Relaxed structures: I41/amd YPO4(100) on Fm-3m ZrO2(111)

1 cell of YPO4(100) on 4 of ZrO2(111), with [001] along [1-21]; the film is strained by +4.7% and +3.3% in the plane and −1.6% along its normal. The learned potential PET-MAD placed the film on the substrate, for up to three pairs of terminations. DFT then relaxed up to 6 Å on each side of the interface, with the rest of the substrate held and the rest of the film rigid, and the same atoms of each slab alone.

The interface (104 O, 12 P, 12 Y and 28 Zr atoms), relaxed in r2SCAN+rVV10:
156
Lattice="0 6.2226 0 -7.1852 0 0 0 0 53.76" pbc="T T F"
O -7.182 2.074 6.989
O -3.59 2.074 6.989
O -5.386 5.186 6.989
O -1.793 5.186 6.989
Zr -5.391 3.103 7.784
Zr -1.798 3.103 7.784
Zr -3.594 6.214 7.784
Zr -0.002 6.214 7.784
O -5.387 1.035 8.524
O -1.794 1.035 8.524
O -7.183 4.146 8.524
O -3.591 4.146 8.524
O -5.388 3.109 9.931
O -1.796 3.109 9.931
O -7.184 6.221 9.931
O -3.592 6.221 9.931
Zr -5.393 1.035 10.677
Zr -1.801 1.035 10.677
Zr -3.597 4.146 10.677
Zr -0.004 4.146 10.677
O -7.184 2.072 11.406
O -3.592 2.072 11.406
O -5.388 5.184 11.406
O -1.796 5.184 11.406
O -5.389 1.037 12.876
O -1.796 1.037 12.876
O -3.593 4.148 12.876
O 0 4.148 12.876
Zr -3.593 2.074 13.609
Zr 0 2.074 13.609
Zr -5.389 5.186 13.609
Zr -1.796 5.186 13.609
O -3.593 0 14.342
O 0 0 14.342
O -5.389 3.111 14.342
O -1.796 3.111 14.342
O -3.593 2.074 15.809
O 0 2.074 15.809
O -5.389 5.186 15.809
O -1.796 5.186 15.809
Zr -3.593 0 16.542
Zr 0 0 16.542
Zr -5.389 3.111 16.542
Zr -1.796 3.111 16.542
O -5.389 1.037 17.276
O -1.796 1.037 17.276
O -3.593 4.148 17.276
O 0 4.148 17.276
O -3.593 0 18.742
O 0 0 18.742
O -5.389 3.111 18.742
O -1.796 3.111 18.742
Zr -5.389 1.037 19.476
Zr -1.796 1.037 19.476
Zr -3.593 4.148 19.476
Zr 0 4.148 19.476
O -3.593 2.074 20.209
O 0 2.074 20.209
O -5.389 5.186 20.209
O -1.796 5.186 20.209
O -5.353 1.043 21.699
O -1.833 1.041 21.7
O -3.592 4.142 21.657
O -0.001 4.141 21.666
Zr -3.593 2.112 22.396
Zr -0.001 2.076 22.36
Zr -5.403 5.181 22.448
Zr -1.783 5.18 22.452
O -7.184 0.005 23.1
O -1.806 3.149 23.134
O -5.381 3.153 23.133
O -3.593 6.099 23.274
O -7.184 2.102 24.452
O -3.596 2.116 24.513
O -5.568 5.107 24.76
O -1.613 5.104 24.754
Zr -0.001 0.23 25.343
Zr -5.388 3.092 25.299
Zr -1.8 3.091 25.302
Zr -3.598 0.107 25.431
O -5.337 1.106 25.916
O -1.85 1.103 25.909
O -3.591 3.933 26.334
O -0.003 3.307 26.556
O -0.002 0.175 27.489
O -3.592 0.049 27.587
P -3.591 1.078 28.747
O -4.807 2.032 28.688
O -2.375 2.033 28.686
Y -7.184 2.502 28.66
Y -3.592 4.178 28.684
O -5.95 4.608 28.814
O -1.233 4.606 28.817
P 0 5.538 28.765
O -3.59 0.083 29.931
O -7.184 0.407 29.869
O -7.181 3.088 30.902
O -3.591 3.537 30.897
Y -7.182 0.99 32.09
O -4.809 1.574 32.094
O -2.37 1.577 32.095
P -3.591 2.534 32.087
P -7.181 4.106 32.08
O -5.965 5.071 32.076
O -1.214 5.068 32.078
Y -3.589 5.654 32.106
O -7.177 3.118 33.283
O -3.594 3.532 33.283
O -3.583 0.006 34.284
O -0.004 0.42 34.284
P -3.59 1.01 35.471
O -4.813 1.963 35.471
O -2.373 1.969 35.472
Y -7.183 2.546 35.472
Y -3.59 4.103 35.472
O -5.958 4.687 35.472
O -1.213 4.679 35.472
P -7.181 5.639 35.472
O -3.584 0.007 36.659
O -0.002 0.421 36.659
O -7.176 3.117 37.66
O -3.596 3.531 37.66
Y -7.182 0.991 38.848
O -4.805 1.568 38.848
O -2.365 1.575 38.848
P -3.588 2.527 38.848
P -7.183 4.122 38.847
O -5.965 5.08 38.848
O -1.22 5.074 38.847
Y -3.59 5.657 38.848
O -7.177 3.118 40.035
O -3.594 3.532 40.035
O -3.583 0.006 41.036
O -0.004 0.42 41.036
P -3.588 0.992 42.237
O -4.811 1.946 42.232
O -2.369 1.949 42.235
Y -7.182 2.572 42.233
Y -3.59 4.076 42.232
O -5.962 4.702 42.233
O -1.218 4.7 42.236
P -7.184 5.657 42.236
O -7.184 0.454 43.419
O -3.59 6.194 43.42
O -7.18 3.211 44.401
O -3.592 3.435 44.401
Y -7.183 1.128 45.567
Y -3.59 5.516 45.566
O -4.796 1.486 45.686
O -2.384 1.487 45.684
P -3.59 2.487 45.677
P -7.181 4.158 45.677
O -5.976 5.161 45.686
O -1.202 5.16 45.685
O -7.182 3.115 46.779
O -3.589 3.531 46.779

The strained slab of I41/amd YPO4(100) alone (48 O, 12 P and 12 Y atoms), relaxed in r2SCAN+rVV10:
72
Lattice="0 6.2226 0 -7.1852 0 0 0 0 33.6" pbc="T T F"
O -7.18 0.407 7.185
O -3.587 6.2 7.185
P -3.587 1.024 8.286
O -4.793 2.027 8.272
O -2.382 2.027 8.272
O -5.974 4.58 8.272
O -1.201 4.58 8.271
P -7.18 5.582 8.286
Y -7.18 2.387 8.389
Y -3.588 4.219 8.389
O -3.587 0.086 9.563
O -7.181 0.299 9.563
O -7.18 3.064 10.54
O -3.589 3.543 10.539
Y -7.181 0.946 11.732
O -4.809 1.568 11.724
O -2.368 1.571 11.726
P -3.59 2.525 11.725
P -7.18 4.083 11.725
O -5.96 5.04 11.724
O -1.216 5.037 11.726
Y -3.588 5.662 11.731
O -7.176 3.097 12.923
O -3.593 3.511 12.923
O -0.003 0.399 13.924
O -3.582 6.207 13.924
P -3.589 0.99 15.111
O -4.812 1.942 15.112
O -2.372 1.948 15.112
Y -7.182 2.525 15.112
Y -3.588 4.082 15.112
O -5.957 4.666 15.112
O -1.212 4.658 15.112
P -7.18 5.618 15.112
O -0.001 0.4 16.299
O -3.583 6.209 16.299
O -7.175 3.096 17.301
O -3.595 3.51 17.3
Y -7.181 0.97 18.488
O -4.804 1.547 18.488
O -2.364 1.554 18.488
P -3.587 2.507 18.488
P -7.182 4.101 18.488
O -5.964 5.059 18.488
O -1.219 5.054 18.488
Y -3.589 5.636 18.488
O -7.176 3.097 19.676
O -3.593 3.511 19.675
O -0.003 0.399 20.677
O -3.582 6.207 20.677
P -3.587 0.971 21.877
O -4.809 1.925 21.872
O -2.368 1.928 21.875
Y -7.181 2.551 21.873
Y -3.589 4.055 21.872
O -5.961 4.681 21.874
O -1.217 4.679 21.876
P -7.183 5.636 21.877
O -7.183 0.433 23.059
O -3.589 6.174 23.06
O -7.179 3.19 24.041
O -3.591 3.414 24.042
Y -7.182 1.107 25.208
Y -3.589 5.495 25.206
O -4.795 1.465 25.326
O -2.382 1.466 25.325
P -3.589 2.467 25.317
P -7.18 4.137 25.317
O -5.975 5.14 25.326
O -1.201 5.139 25.325
O -7.181 3.094 26.419
O -3.588 3.51 26.419
